Relaxed surfaces of CsSb9Te7Hf16Si16 (Cm)

Miller indices refer to the conventional cell with roughly a = 10.4 Å, b = 10.4 Å, c = 21.4 Å, beta = 97.0°. A slab's termination, or an adsorbate's site, needn't be the most stable one. Unless it was free, the lattice is the bulk crystal's, which may come from another functional.

A (001) slab (2 Cs, 32 Hf, 18 Sb, 32 Si and 14 Te atoms), relaxed in r2SCAN+rVV10 with the first 80 atoms held:
98
Lattice="7.3657 0 0 0.0048 14.7315 0 0 0 37.7109" pbc="T T F"
Hf 1.84 1.841 12.444
Hf 1.841 5.527 12.441
Hf 5.526 5.526 12.444
Hf 1.843 9.207 12.444
Hf 1.843 12.893 12.441
Hf 5.529 12.892 12.444
Hf 5.525 1.842 12.464
Hf 5.527 9.208 12.464
Si 1.839 3.684 14.549
Si 3.683 5.528 14.549
Si 1.841 11.05 14.549
Si 3.686 12.894 14.549
Si 1.841 0.001 14.551
Si 5.523 0 14.555
Si 0.001 1.843 14.555
Si 3.681 1.84 14.553
Si 5.527 3.686 14.553
Si 7.367 5.525 14.551
Si 1.843 7.367 14.551
Si 5.525 7.365 14.555
Si 0.003 9.208 14.555
Si 3.683 9.205 14.553
Si 5.53 11.051 14.553
Si 7.369 12.89 14.551
Hf 0 0 16.617
Hf 3.681 0 16.623
Hf 0.001 3.684 16.623
Hf 3.682 3.685 16.615
Hf 0.002 7.366 16.617
Hf 3.684 7.366 16.623
Hf 0.004 11.05 16.623
Hf 3.685 11.05 16.615
Sb 1.841 1.842 17.9
Sb 5.524 1.843 17.899
Sb 1.842 5.525 17.901
Sb 5.525 5.525 17.9
Sb 1.844 9.208 17.9
Sb 5.526 9.209 17.899
Sb 1.845 12.891 17.901
Sb 5.528 12.891 17.9
Sb 3.682 0.001 19.775
Sb 7.364 0.001 19.775
Sb 3.683 3.684 19.777
Sb 7.366 3.683 19.775
Sb 3.685 7.367 19.775
Sb 7.367 7.367 19.775
Sb 3.686 11.049 19.777
Sb 7.368 11.049 19.775
Hf 1.84 1.842 21.056
Hf 5.524 1.842 21.057
Hf 1.842 5.526 21.056
Hf 5.526 5.526 21.056
Hf 1.843 9.207 21.056
Hf 5.527 9.208 21.057
Hf 1.844 12.892 21.056
Hf 5.528 12.892 21.056
Si 1.84 0.001 23.123
Si 5.524 0.001 23.123
Si 3.682 1.841 23.119
Si 7.365 1.842 23.123
Si 1.84 3.684 23.119
Si 5.526 3.684 23.119
Si 3.684 5.527 23.119
Si 7.366 5.526 23.123
Si 1.842 7.367 23.123
Si 5.526 7.367 23.123
Si 3.685 9.206 23.119
Si 7.368 9.208 23.123
Si 1.842 11.05 23.119
Si 5.529 11.05 23.119
Si 3.686 12.893 23.119
Si 7.369 12.891 23.123
Hf 3.682 0.001 25.21
Hf 7.365 0.001 25.212
Hf 3.683 3.684 25.192
Hf 7.366 3.684 25.21
Hf 3.684 7.367 25.21
Hf 7.367 7.367 25.212
Hf 3.685 11.05 25.192
Hf 7.368 11.05 25.21
Cs 5.61 1.747 8.331
Te 3.682 0.003 11.093
Te 0.001 3.682 11.087
Te 3.685 3.679 11.051
Te 3.685 7.365 11.098
Te 7.367 11.049 11.104
Te 3.686 11.052 11.077
Sb 0 0.004 11.181
Sb 7.365 7.365 11.245
Te 1.842 1.841 26.572
Te 5.523 1.841 26.572
Te 1.843 5.526 26.572
Te 5.524 5.526 26.572
Te 1.844 9.211 26.59
Te 5.526 9.211 26.589
Te 1.845 12.889 26.589
Te 5.527 12.889 26.589
Cs 3.686 11.051 29.333

A (001) slab (1 Cs, 16 Hf, 9 Sb, 16 Si and 7 Te atoms), relaxed in r2SCAN+rVV10 with the first 28 atoms held:
49
Lattice="7.3657 0 0 -0.0024 7.3657 0 0 0 34.7692" pbc="T T F"
Hf 1.838 1.839 12.441
Hf 5.524 1.84 12.444
Hf 1.838 5.524 12.444
Hf 5.522 5.524 12.464
Si 3.681 1.838 14.549
Si 1.837 3.681 14.549
Si 5.523 0 14.555
Si 7.364 1.841 14.551
Si 5.525 3.68 14.553
Si -0.002 5.523 14.555
Si 3.678 5.526 14.553
Si 1.839 7.365 14.551
Hf 0 0 16.617
Hf 3.681 0 16.623
Hf -0.001 3.681 16.623
Hf 3.68 3.681 16.615
Sb 1.84 1.841 17.901
Sb 5.523 1.841 17.9
Sb 1.839 5.524 17.9
Sb 5.521 5.523 17.899
Sb 3.681 3.682 19.777
Sb 7.364 3.682 19.775
Sb 3.68 7.365 19.775
Sb 7.362 7.364 19.775
Hf 1.839 1.84 21.056
Hf 5.524 1.84 21.056
Hf 1.838 5.524 21.056
Hf 5.522 5.524 21.057
Cs 5.609 5.611 8.43
Te 3.68 3.682 11.042
Te 3.681 0.001 11.089
Te 0 3.681 11.089
Sb 0.003 0.003 11.16
Si 3.681 1.84 23.121
Si 7.364 1.84 23.121
Si 1.839 3.682 23.121
Si 5.522 3.682 23.121
Si 3.68 5.523 23.121
Si 7.363 5.523 23.121
Si 1.838 7.365 23.121
Si 5.521 7.365 23.121
Hf 3.68 3.682 25.22
Hf 7.363 3.682 25.22
Hf 3.679 7.364 25.22
Hf 7.362 7.364 25.22
Te 1.84 1.84 26.572
Te 5.522 1.84 26.572
Te 1.838 5.523 26.572
Te 5.521 5.523 26.572

A (021) slab (3 Cs, 48 Hf, 27 Sb, 48 Si and 21 Te atoms), relaxed in r2SCAN+rVV10 with the first 61 atoms held:
147
Lattice="10.415 0 0 2.466 21.9578 0 0 0 31.3944" pbc="T T F"
Sb 5.206 2.146 12.779
Sb 10.414 2.148 12.78
Si 3.767 18.722 12.809
Si 6.371 18.724 12.807
Si 8.974 18.72 12.806
Si 11.576 18.718 12.806
Hf 2.603 3.391 13.083
Hf 7.809 3.391 13.083
Te 5.068 15.059 13.253
Te 10.276 15.059 13.25
Hf 2.465 16.364 13.572
Hf 7.672 16.365 13.569
Hf 5.206 7.428 14.069
Hf 10.414 7.409 14.064
Te 2.602 8.756 14.394
Te 7.81 8.756 14.393
Hf 5.069 20.424 14.563
Hf 10.276 20.424 14.561
Si 1.302 5.085 14.839
Si 3.905 5.09 14.838
Si 6.508 5.09 14.838
Si 9.111 5.085 14.839
Sb 2.465 21.665 14.865
Sb 7.672 21.665 14.865
Cs 10.411 11.614 15.091
Sb 2.603 1.528 15.309
Sb 7.81 1.528 15.31
Si 3.767 18.103 15.335
Si 6.368 18.101 15.333
Si 8.975 18.106 15.333
Si 11.578 18.106 15.335
Hf 5.206 2.773 15.613
Hf 10.414 2.773 15.615
Te 7.674 14.404 15.773
Sb 2.465 14.548 15.808
Hf 5.066 15.743 16.1
Hf 10.277 15.766 16.105
Hf 2.602 6.809 16.599
Hf 7.81 6.809 16.599
Te 5.206 8.138 16.924
Te 10.414 8.138 16.924
Hf 2.466 19.801 17.091
Hf 7.671 19.799 17.09
Si 1.3 4.472 17.369
Si 3.903 4.468 17.367
Si 6.509 4.468 17.367
Si 9.112 4.472 17.369
Sb 5.068 21.048 17.395
Sb 10.275 21.046 17.395
Sb 5.206 0.913 17.84
Sb 10.413 0.911 17.84
Si 3.767 17.484 17.866
Si 6.368 17.482 17.867
Si 8.975 17.486 17.87
Si 11.578 17.488 17.868
Hf 2.601 2.155 18.144
Hf 7.811 2.155 18.144
Te 5.068 13.823 18.311
Te 10.276 13.823 18.313
Hf 2.465 15.129 18.63
Hf 7.672 15.128 18.632
Te 5.05 16.971 7.849
Te 10.296 17.078 7.833
Te 7.789 9.328 8.651
Te 2.62 9.391 8.681
Hf 2.464 17.603 8.817
Hf 7.673 17.551 8.828
Hf 5.191 8.389 9.316
Hf 10.426 8.427 9.308
Sb 5.238 0.792 9.402
Sb 10.387 0.807 9.418
Sb 7.808 3.623 9.438
Cs 5.179 12.804 9.599
Hf 5.072 21.646 9.632
Hf 10.278 21.567 9.649
Si 3.885 6.15 9.911
Si 1.306 6.166 9.899
Sb 2.601 3.151 10.02
Si 6.525 6.185 9.993
Si 9.103 6.201 9.984
Si 3.783 19.343 10.356
Si 6.363 19.344 10.356
Si 8.975 19.319 10.372
Si 11.57 19.316 10.376
Hf 5.236 3.889 10.604
Hf 10.381 3.895 10.602
Te 2.464 15.539 10.66
Sb 7.676 15.573 10.711
Hf 5.085 17.005 11.059
Hf 10.257 16.978 11.052
Hf 2.602 7.946 11.534
Hf 7.809 7.978 11.565
Te 10.407 9.48 11.849
Te 5.21 9.485 11.857
Hf 2.464 21.093 12.031
Hf 7.674 21.091 12.028
Sb 2.604 0.385 12.303
Sb 7.81 0.383 12.323
Si 1.263 5.67 12.344
Si 3.942 5.673 12.349
Si 6.471 5.685 12.377
Si 9.146 5.683 12.371
Hf 5.206 6.201 19.164
Hf 10.412 6.217 19.18
Te 2.6 7.551 19.441
Te 7.808 7.558 19.443
Hf 5.062 19.22 19.69
Hf 10.281 19.217 19.696
Si 1.3 3.861 19.856
Si 3.905 3.858 19.859
Si 6.507 3.858 19.857
Si 9.111 3.862 19.854
Sb 2.465 20.453 19.935
Sb 7.671 20.44 19.964
Cs 5.15 10.399 20.33
Si 3.751 16.917 20.315
Si 6.369 16.923 20.269
Si 8.977 16.913 20.271
Si 11.588 16.907 20.319
Sb 2.605 0.252 20.374
Sb 7.806 0.25 20.373
Hf 5.207 1.511 20.749
Hf 10.412 1.51 20.758
Te 2.473 13.273 21.036
Hf 10.329 14.637 21.083
Hf 5.012 14.664 21.069
Hf 2.602 5.581 21.564
Hf 7.809 5.582 21.563
Sb 7.66 13.785 21.56
Te 5.205 6.818 22.072
Te 10.413 6.765 22.084
Hf 2.466 18.649 22.098
Hf 7.674 18.581 22.114
Si 1.37 3.31 22.27
Si 3.848 3.317 22.281
Si 6.565 3.32 22.282
Si 9.04 3.311 22.272
Si 6.349 16.346 22.601
Si 9.01 16.351 22.606
Si 11.578 16.341 22.721
Si 3.778 16.354 22.723
Hf 2.608 1.012 23.046
Hf 7.804 1.015 23.043
Sb 5.062 18.985 23.06
Sb 10.284 18.979 23.059
Sb 7.673 21.677 23.235
Sb 2.464 21.713 23.253

A (11-2) slab (2 Cs, 32 Hf, 18 Sb, 32 Si and 14 Te atoms), relaxed in r2SCAN+rVV10 with the first 37 atoms held:
98
Lattice="7.3657 0 0 -1.943 24.8729 0 0 0 28.6858" pbc="T T F"
Hf 1.838 4.744 12.412
Hf 5.522 4.744 12.412
Si 1.738 22.14 12.598
Si 5.421 22.143 12.6
Te 1.837 11.373 12.73
Te 5.52 11.374 12.73
Sb 5.422 18.331 12.739
Cs 3.677 14.843 12.794
Te 1.738 18.237 12.795
Si 1.838 7.463 12.928
Si 5.521 7.463 12.928
Hf 1.737 24.86 13.116
Hf 5.422 24.867 13.112
Hf -0.105 20.333 13.683
Hf 3.581 20.336 13.682
Sb 1.839 2.037 14.035
Sb 5.521 2.035 14.035
Si -0.106 23.088 14.179
Si 3.582 23.091 14.175
Si -0.004 8.41 14.507
Si 3.679 8.405 14.508
Sb -0.004 4.592 14.65
Sb 3.68 4.592 14.65
Hf -0.005 11.147 15.013
Hf 3.678 11.131 15.022
Hf 1.837 6.637 15.57
Hf 5.521 6.637 15.57
Si 1.735 24.041 15.759
Si 5.421 24.04 15.755
Te 1.836 13.268 15.888
Te 5.519 13.268 15.888
Te 1.739 20.099 15.974
Te 5.421 20.13 15.953
Si 1.835 9.353 16.089
Si 5.522 9.353 16.089
Hf -0.003 1.884 16.275
Hf 3.679 1.889 16.272
Sb 3.683 0.599 8.246
Sb -0.002 0.592 8.259
Si -0.003 4.786 8.32
Si 3.68 4.785 8.323
Te 5.439 18.219 8.374
Hf -0.003 7.338 8.935
Hf 3.68 7.339 8.936
Hf 1.84 2.823 9.198
Hf 5.521 2.823 9.198
Te 1.838 9.497 9.437
Te 5.521 9.497 9.437
Te 1.773 16.529 9.517
Si 5.426 20.499 9.451
Si 1.739 20.417 9.55
Si 1.838 5.528 9.775
Si 5.522 5.529 9.775
Hf 1.736 23 9.99
Hf 5.424 23.017 9.986
Hf 3.503 18.551 10.536
Hf -0.016 18.524 10.552
Sb 1.844 0.175 10.768
Sb 5.518 0.175 10.767
Si -0.09 21.188 11.011
Si 3.567 21.199 11.011
Sb -0.003 2.751 11.418
Sb 3.68 2.755 11.42
Si -0.003 6.524 11.45
Si 3.68 6.523 11.45
Hf -0.003 9.242 11.828
Hf 3.679 9.243 11.832
Hf -0.112 22.248 16.875
Hf 3.586 22.256 16.868
Si 1.841 0.107 17.235
Si 5.518 0.109 17.235
Sb 1.839 3.89 17.258
Sb 5.52 3.89 17.258
Si -0.004 10.301 17.656
Si 3.678 10.302 17.663
Sb -0.004 6.472 17.927
Sb 3.679 6.475 17.928
Hf -0.004 13.03 18.185
Hf 3.678 13.027 18.18
Hf 1.836 8.528 18.714
Hf 5.521 8.528 18.714
Si -0.004 1.1 18.906
Si 3.678 1.085 18.909
Cs 3.701 18.057 18.857
Si 1.833 11.11 19.118
Si 5.524 11.111 19.116
Sb 5.414 22.01 19.213
Te 1.738 22.004 19.259
Hf -0.003 3.809 19.48
Hf 3.678 3.805 19.488
Te 1.832 14.78 19.465
Te 5.526 14.777 19.465
Hf -0.127 24.135 19.755
Hf 3.595 24.14 19.756
Si 1.836 1.838 20.359
Si 5.521 1.842 20.357
Sb 1.837 6.037 20.419
Sb 5.522 6.037 20.418

A (20-1) slab (3 Cs, 48 Hf, 27 Sb, 48 Si and 21 Te atoms), relaxed in r2SCAN+rVV10 with the first 61 atoms held:
147
Lattice="10.4184 0 0 -5.2092 21.473 0 0 0 31.0963" pbc="T T F"
Si 1.304 5 12.469
Si 3.907 5.004 12.466
Si 6.511 5.004 12.466
Si 9.115 5 12.469
Sb 0 14.494 12.542
Te 5.209 14.347 12.56
Te 0 8.587 13.363
Te 5.209 8.587 13.363
Hf 2.605 7.227 13.52
Hf 7.814 7.227 13.52
Si -3.904 17.965 13.452
Si -1.303 17.962 13.452
Si 1.303 17.962 13.452
Si 3.904 17.965 13.452
Hf 0 3.101 13.998
Hf 5.209 3.101 13.996
Sb 2.604 1.828 14.145
Sb 7.814 1.828 14.145
Sb 0 21.439 14.36
Sb 5.209 21.437 14.359
Hf -2.603 20.17 14.507
Hf 2.603 20.17 14.507
Hf 0 16.015 14.984
Hf 5.209 16.038 14.985
Si 1.302 5.303 15.054
Si 3.906 5.299 15.053
Si 6.513 5.299 15.053
Si 9.116 5.303 15.054
Te -2.603 14.683 15.141
Te 2.603 14.683 15.141
Cs 5.209 11.808 15.61
Te 2.605 8.886 15.95
Te 7.814 8.886 15.95
Si -3.906 18.265 16.038
Si -1.304 18.259 16.036
Si 1.304 18.259 16.036
Si 3.906 18.265 16.038
Hf 0 7.528 16.106
Hf 5.209 7.508 16.109
Hf 2.604 3.4 16.584
Hf 7.815 3.4 16.584
Sb 0 2.127 16.731
Sb 5.209 2.129 16.731
Sb 2.604 0.265 16.947
Sb 7.814 0.265 16.947
Hf 0 20.461 17.093
Hf 5.209 20.463 17.095
Si -1.302 5.602 17.639
Si 1.302 5.602 17.639
Si 3.906 5.598 17.642
Si 6.513 5.598 17.642
Hf -2.606 16.317 17.573
Hf 2.606 16.317 17.573
Te 0 14.945 17.733
Sb 5.209 15.092 17.715
Te 0 9.185 18.536
Te 5.209 9.185 18.536
Si -3.906 18.56 18.625
Si -1.306 18.563 18.625
Si 1.306 18.563 18.625
Si 3.906 18.56 18.625
Te 5.209 7.28 7.76
Te 0 7.377 7.798
Sb 5.209 19.893 8.157
Sb 0 19.989 8.352
Si -3.897 17.427 8.502
Si 3.897 17.427 8.502
Si -1.328 17.457 8.522
Si 1.328 17.457 8.522
Sb 2.603 1.3 8.649
Sb 7.816 1.3 8.649
Hf 2.605 6.606 8.642
Hf 7.813 6.606 8.642
Hf 0 2.54 8.961
Hf 5.209 2.544 8.957
Hf -2.63 19.642 9.418
Hf 2.63 19.642 9.418
Te -2.602 14.269 9.697
Te 2.602 14.269 9.697
Si 1.318 4.693 9.948
Si 9.1 4.693 9.948
Hf 5.209 15.528 9.859
Hf 0 15.552 9.858
Si 3.892 4.695 9.953
Si 6.526 4.695 9.953
Cs 0 11.296 10.402
Te 2.615 8.391 10.752
Te 7.803 8.391 10.752
Hf 5.209 6.916 10.945
Si -3.915 17.695 10.94
Si -1.318 17.706 10.944
Si 1.318 17.706 10.944
Si 3.915 17.695 10.94
Hf 0 6.904 10.951
Hf 2.605 2.752 11.416
Hf 7.813 2.752 11.416
Sb 0 1.498 11.535
Sb 5.209 1.495 11.527
Sb -2.608 21.167 11.744
Sb 2.608 21.167 11.744
Hf 0 19.9 11.854
Hf 5.209 19.893 11.883
Hf -2.603 15.708 12.36
Hf 2.603 15.708 12.36
Hf 2.603 7.844 18.725
Hf 7.815 7.844 18.725
Hf 0 3.653 19.248
Hf 5.209 3.67 19.225
Sb 2.617 2.409 19.349
Sb 7.801 2.409 19.349
Sb 0 0.614 19.555
Sb 5.209 0.586 19.614
Hf -2.615 20.831 19.681
Hf 2.615 20.831 19.681
Si -1.312 5.86 20.143
Si 1.312 5.86 20.143
Hf 0 16.683 20.133
Si 3.912 5.881 20.153
Si 6.506 5.881 20.153
Hf 5.209 16.654 20.156
Te -2.551 15.229 20.495
Te 2.551 15.229 20.495
Cs 0 12.27 20.622
Si -1.281 18.878 21.023
Si 1.281 18.878 21.023
Si -3.947 18.908 21.14
Si 3.947 18.908 21.14
Hf 0 7.98 21.225
Hf 5.209 8.04 21.223
Te 2.584 9.332 21.336
Te 7.835 9.332 21.336
Hf 2.631 3.933 21.689
Hf 7.787 3.933 21.689
Hf 5.209 21.068 22.136
Hf 0 20.904 22.227
Sb 2.644 0.777 22.447
Sb 7.774 0.777 22.447
Hf -2.639 17.13 22.528
Hf 2.639 17.13 22.528
Sb 0 3.469 22.574
Si -1.321 6.095 22.568
Si 1.321 6.095 22.568
Si 3.908 6.159 22.585
Si 6.51 6.159 22.585
Sb 5.209 3.668 22.882
Te 5.209 16.346 23.384
Sb 0 17.646 23.48

A (100) slab (3 Cs, 48 Hf, 27 Sb, 48 Si and 21 Te atoms), relaxed in r2SCAN+rVV10 with the first 71 atoms held:
147
Lattice="10.4184 0 0 0 21.5064 0 0 0 32.1196" pbc="T T F"
Sb 0 20.907 12.493
Sb 5.209 20.909 12.493
Sb 2.604 1.262 12.733
Sb 7.814 1.262 12.733
Hf 0 2.533 12.896
Hf 5.209 2.533 12.895
Hf 2.605 6.653 13.425
Hf 7.814 6.653 13.425
Si 1.303 17.424 13.359
Si 3.905 17.419 13.355
Si 6.513 17.419 13.355
Si 9.115 17.424 13.359
Te 0 8.01 13.599
Te 5.209 8.01 13.6
Te 5.209 13.794 14.206
Sb 0 13.941 14.223
Si 3.906 4.412 14.448
Si 6.513 4.412 14.448
Hf 2.603 15.165 14.38
Hf 7.815 15.165 14.38
Si 1.302 4.416 14.451
Si 9.116 4.416 14.451
Hf 0 19.304 14.913
Hf 5.209 19.302 14.911
Sb 2.604 20.577 15.076
Sb 7.814 20.577 15.076
Sb 0 0.93 15.314
Sb 5.209 0.932 15.315
Hf 2.604 2.201 15.478
Hf 7.815 2.201 15.478
Si 1.303 17.089 15.94
Si 3.904 17.091 15.941
Si 6.515 17.091 15.941
Si 9.116 17.089 15.94
Hf 0 6.323 16.008
Hf 5.209 6.303 16.005
Te 2.605 7.679 16.182
Te 7.814 7.679 16.182
Cs 5.209 10.597 16.555
Te 2.603 13.5 16.791
Te 7.815 13.5 16.791
Si 1.302 4.084 17.032
Si 3.906 4.08 17.034
Si 6.513 4.08 17.034
Si 9.116 4.084 17.032
Hf 0 14.83 16.96
Hf 5.209 14.852 16.966
Hf 2.603 18.978 17.496
Hf 7.815 18.978 17.496
Sb 0 20.245 17.658
Sb 5.209 20.244 17.658
Sb 2.605 0.598 17.898
Sb 7.814 0.598 17.898
Hf 0 1.869 18.06
Hf 5.209 1.869 18.061
Si 1.304 16.755 18.52
Si 3.906 16.761 18.524
Si 6.513 16.761 18.524
Si 9.115 16.755 18.52
Hf 2.605 5.989 18.59
Hf 7.814 5.989 18.59
Te 0 7.346 18.765
Te 5.209 7.346 18.765
Te 0 13.13 19.371
Sb 5.209 13.277 19.388
Hf 2.606 14.501 19.545
Hf 7.813 14.501 19.545
Si 1.303 3.749 19.614
Si 9.115 3.749 19.614
Si 3.907 3.752 19.616
Si 6.511 3.752 19.616
Sb 5.209 15.524 8.444
Si 1.32 18.058 8.406
Si 9.098 18.058 8.406
Si 3.876 18.131 8.504
Si 6.542 18.131 8.504
Te 0 14.54 8.964
Sb 5.209 2.56 9.207
Hf 2.538 15.928 9.341
Hf 7.88 15.928 9.341
Sb 0 2.394 9.481
Si 1.317 4.998 9.536
Si 9.102 4.998 9.536
Si 3.899 5.051 9.526
Si 6.52 5.051 9.526
Sb 2.599 21.204 9.696
Sb 7.82 21.204 9.696
Hf 0 19.951 9.79
Hf 5.209 19.98 9.821
Hf 2.63 2.839 10.412
Hf 7.789 2.839 10.412
Te 2.59 8.19 10.829
Te 7.829 8.19 10.829
Hf 0 6.859 10.914
Hf 5.209 6.91 10.908
Si 1.281 17.771 10.86
Si 3.914 17.788 10.894
Si 6.505 17.788 10.894
Si 9.137 17.771 10.86
Cs 0 11.219 11.337
Te 2.675 14.109 11.57
Te 7.743 14.109 11.57
Hf 5.209 15.534 11.75
Hf 0 15.488 11.791
Si 1.312 4.721 11.96
Si 3.914 4.736 11.955
Si 6.504 4.736 11.955
Si 9.106 4.721 11.96
Hf 2.599 19.681 12.337
Hf 7.819 19.681 12.337
Hf 5.209 18.645 20.064
Hf 0 18.669 20.074
Sb 2.612 19.905 20.27
Sb 7.807 19.905 20.27
Sb 0 0.214 20.504
Sb 5.209 0.194 20.517
Hf 2.605 1.46 20.639
Hf 7.813 1.46 20.639
Si 1.324 16.513 21.036
Si 3.906 16.482 20.957
Si 6.512 16.482 20.957
Si 9.094 16.513 21.036
Hf 0 5.61 21.167
Hf 5.209 5.626 21.171
Te 2.611 7.099 21.382
Te 7.808 7.099 21.382
Cs 0 10.028 21.928
Hf 0 14.372 21.89
Hf 5.209 14.353 21.964
Si 3.891 3.379 22.141
Si 6.528 3.379 22.141
Si 1.32 3.374 22.152
Si 9.099 3.374 22.152
Te 2.561 13.342 22.513
Te 7.858 13.342 22.513
Hf 2.709 18.395 22.584
Hf 7.71 18.395 22.584
Hf 0 1.173 23.088
Hf 5.209 1.186 23.088
Sb 0 18.227 23.24
Sb 2.616 21.382 23.405
Sb 7.803 21.382 23.405
Hf 2.605 5.279 23.467
Hf 7.813 5.279 23.467
Sb 5.209 17.122 23.496
Te 0 6.054 24.32
Te 5.209 5.952 24.355

A (010) slab (2 Cs, 32 Hf, 18 Sb, 32 Si and 14 Te atoms), relaxed in r2SCAN+rVV10 with the first 49 atoms held:
98
Lattice="10.415 0 0 -2.7415 21.3309 0 0 0 25.5007" pbc="T T F"
Sb -0.001 0.939 10.796
Sb 5.206 0.937 10.796
Hf 2.603 2.219 10.796
Hf 7.809 2.218 10.796
Hf -0.001 6.354 10.796
Hf 5.206 6.374 10.796
Te 2.602 7.741 10.796
Te 7.81 7.741 10.796
Cs -0.004 10.683 10.796
Te 7.674 13.555 10.796
Sb 2.465 13.703 10.796
Hf 5.066 14.934 10.796
Hf -0.138 14.957 10.796
Hf 2.466 19.11 10.796
Hf 7.671 19.109 10.796
Sb -0.14 20.392 10.796
Sb 5.068 20.394 10.796
Si 1.302 4.281 12.099
Si 3.905 4.285 12.098
Si 6.508 4.285 12.098
Si 9.111 4.281 12.099
Si -1.44 17.047 12.101
Si 1.163 17.048 12.099
Si 3.767 17.044 12.099
Si 6.368 17.042 12.1
Sb 2.603 0.937 13.4
Sb 7.81 0.937 13.401
Hf -0.001 2.219 13.401
Hf 5.206 2.219 13.399
Hf 2.602 6.373 13.4
Hf 7.81 6.373 13.4
Te -0.001 7.742 13.4
Te 5.206 7.742 13.401
Te -0.139 13.593 13.402
Te 5.068 13.593 13.399
Hf 2.465 14.937 13.399
Hf 7.672 14.937 13.402
Hf -0.139 19.116 13.402
Hf 5.069 19.116 13.399
Sb 2.465 20.394 13.4
Sb 7.672 20.394 13.401
Si 1.3 4.285 14.703
Si 3.903 4.281 14.702
Si 6.509 4.281 14.701
Si 9.112 4.285 14.703
Si -1.441 17.044 14.702
Si 1.16 17.042 14.701
Si 3.767 17.047 14.699
Si 6.371 17.048 14.702
Sb 2.603 3.133 7.268
Sb 7.809 3.135 7.268
Te 5.086 14.268 7.645
Te -0.157 14.174 7.686
Te -0.002 7.223 7.789
Te 5.206 7.156 7.751
Sb 2.467 20.442 7.848
Sb 7.669 20.452 7.85
Hf -0.002 2.142 8.268
Hf 5.206 2.142 8.268
Hf -0.142 19.169 8.335
Hf 5.07 19.161 8.338
Hf 2.604 6.17 8.375
Hf 7.808 6.17 8.374
Hf 2.463 15.037 8.43
Hf 7.673 15.03 8.447
Si -1.427 17.065 9.538
Si 1.13 17.07 9.557
Si 3.799 17.064 9.569
Si 6.355 17.059 9.554
Si 1.291 4.222 9.656
Si 3.917 4.226 9.66
Si 6.496 4.226 9.66
Si 9.121 4.222 9.656
Hf 2.565 2.189 15.948
Hf 7.845 2.185 15.945
Cs 5.113 10.682 15.923
Hf -0.066 15.014 15.939
Hf 4.991 15.037 15.929
Hf -0.005 6.323 15.959
Hf 5.207 6.273 15.957
Hf 2.462 19.106 15.967
Hf 7.675 19.097 15.962
Te 7.79 7.632 16.149
Te 2.472 13.572 16.095
Te 2.618 7.617 16.155
Sb -0.147 20.375 16.174
Sb 5.075 20.366 16.174
Sb 7.66 14.453 16.708
Sb 5.205 1.644 16.818
Si 3.879 4.239 17.11
Si 6.535 4.239 17.11
Si 1.313 4.311 17.124
Si 9.093 4.31 17.124
Si 1.194 17.022 17.149
Si -1.378 17.107 17.1
Si 6.342 17.084 17.103
Si 3.755 17.054 17.151
Sb -0.004 1.855 17.259
